Relaxed surfaces of CsLiNi12Sb2O18 (P-1)

Miller indices refer to the conventional cell with roughly a = 5.2 Å, b = 5.2 Å, c = 16.9 Å, alpha = 87.1°, beta = 87.1°, gamma = 120.0°. A slab's termination, or an adsorbate's site, needn't be the most stable one. Unless it was free, the lattice is the bulk crystal's, which may come from another functional.

A (101) slab (3 Cs, 3 Li, 36 Ni, 54 O and 6 Sb atoms), relaxed in r2SCAN+U with the first 38 atoms held:
102
Lattice="5.213 0 0 -1.7444 17.0514 0 0 0 29.702" pbc="T T F"
O 1.696 14.24 12.414
Cs 4.349 6.926 12.631
Li 3.477 15.452 12.631
O 0.045 16.664 12.847
Ni 3.503 0.672 13.043
O 2.604 9.441 13.103
Ni -0.868 10.425 13.261
O -0.041 1.93 13.355
Ni 1.751 3.2 13.489
O 0.928 11.608 13.569
O 3.507 4.134 13.674
Ni 2.614 12.91 13.692
O -0.845 13.965 13.931
Ni 0.872 15.185 14.111
O 2.59 16.366 14.358
Ni 0.866 0.409 14.503
O 0.026 9.183 14.558
O 2.731 1.694 14.746
Sb 1.741 10.041 14.715
Sb 4.355 3.011 14.987
O 3.365 11.358 14.956
O 0.857 3.869 15.144
Ni 0.017 12.643 15.199
O 1.762 13.737 15.344
Ni 3.479 14.919 15.591
O -0.016 16.139 15.771
Ni 3.482 0.142 16.01
O 2.589 8.918 16.028
O -0.044 1.444 16.133
Ni -0.868 9.853 16.213
O 0.924 11.122 16.347
Ni 1.751 2.627 16.441
O 3.493 3.611 16.599
Ni 2.594 12.38 16.659
O -0.906 13.44 16.855
Cs 1.747 6.126 17.071
Li 0.875 14.652 17.071
O 2.656 15.864 17.288
O 4.578 0.372 8.54
O 0.277 10.351 8.612
Ni 0.933 1.348 8.757
Ni 1.886 11.339 8.93
O 2.548 2.658 8.998
Cs 1.351 7.586 9.042
Ni 4.255 3.768 9.118
O 0.662 4.786 9.122
O 3.601 12.417 9.211
Ni 0.083 13.742 9.421
O 1.707 14.721 9.616
Ni 3.355 16 9.725
O 1.693 0.07 10.03
Ni 3.461 1.117 10.014
O 2.761 9.967 10.029
Sb -0.743 10.879 10.167
O 0.056 2.453 10.324
Sb 1.666 3.772 10.442
O 0.853 12.179 10.519
O 3.359 4.722 10.585
Ni 2.655 13.432 10.774
O -0.87 14.53 10.927
Ni 0.865 15.719 11.171
O 2.591 16.91 11.394
O 0.047 9.729 11.522
Ni 0.86 0.941 11.621
O 2.532 2.279 11.727
Ni 1.815 10.652 11.752
O 3.583 11.872 11.919
Ni 4.298 3.443 11.978
O 0.848 4.408 12.09
Ni -0.004 13.174 12.254
Ni -0.857 16.976 17.43
O 0.045 8.683 17.604
Ni 1.808 9.626 17.715
O 2.535 1.141 17.752
Ni 4.278 2.415 17.953
O 3.57 10.823 17.972
O 0.845 3.295 18.144
Ni -0.001 12.109 18.084
O 1.742 13.192 18.305
Ni 3.48 14.417 18.496
O 0.008 15.561 18.783
Ni 1.717 16.707 18.929
O 2.725 8.395 19.072
O 0.024 0.867 19.164
Sb -0.761 9.231 19.276
O 0.844 10.637 19.377
Sb 1.63 2.244 19.557
O 3.358 3.077 19.645
Ni 2.618 11.85 19.594
O -0.87 13.016 19.792
Ni 0.918 14.134 19.886
O 2.701 15.356 20.148
Ni -0.889 16.479 20.266
O 2.505 0.63 20.454
O 0.231 8.312 20.624
Ni 1.863 9.228 20.599
O 3.576 10.422 20.686
Ni 4.217 1.778 20.787
Ni 0.007 11.65 20.924
O 1.56 12.751 21.122
O 0.641 2.603 21.151
Li 3.054 13.827 21.176
